Relaxed structures from a DFT study of a free-standing 0.82 nm diameter [100] nanowire of RuAl (Pm-3m); 12 atoms per repeat

They can include metastable forms, forms that only their symmetry keeps from distorting, and reference structures, such as a clean host or a free molecule. Many lattices were held, and may come from another functional.

A wire (6 Al and 6 Ru atoms), relaxed in PBEsol:
12
Lattice="2.983 0 0 0 18.6 0 0 -9.3 16.1081" pbc="T F F"
Ru 0 3.99 4.68
Al 1.492 2.188 5.593
Al 1.492 5.618 5.836
Ru 0 3.752 7.156
Ru 0 6.874 7.344
Ru 0 1.275 7.394
Al 1.492 5.298 8.701
Al 1.492 8.213 8.822
Al 1.492 2.432 9.022
Ru 0 6.802 10.207
Ru 0 3.941 10.277
Al 1.492 5.417 11.617

A wire (6 Al and 6 Ru atoms), relaxed in r2SCAN:
12
Lattice="2.983 0 0 0 18.6 0 0 -9.3 16.1081" pbc="T F F"
Ru 0 3.971 4.525
Al 1.492 2.394 5.797
Al 1.492 5.449 5.86
Ru 0 3.879 7.283
Ru 0 6.88 7.287
Ru 0 1.122 7.374
Al 1.492 5.349 8.753
Al 1.492 8.186 8.811
Al 1.492 2.456 8.852
Ru 0 6.827 10.232
Ru 0 3.882 10.284
Al 1.492 5.406 11.59

A wire (6 Al and 6 Ru atoms, net moment 1.5 μB), relaxed in r2SCAN:
12
Lattice="2.983 0 0 0 18.6 0 0 -9.3 16.1081" pbc="T F F"
Ru 0 3.99 4.579
Al 1.492 2.289 5.691
Al 1.492 5.517 5.874
Ru 0 3.796 7.201
Ru 0 6.88 7.323
Ru 0 1.176 7.393
Al 1.492 5.326 8.729
Al 1.492 8.204 8.814
Al 1.492 2.47 8.923
Ru 0 6.823 10.227
Ru 0 3.92 10.284
Al 1.492 5.41 11.609
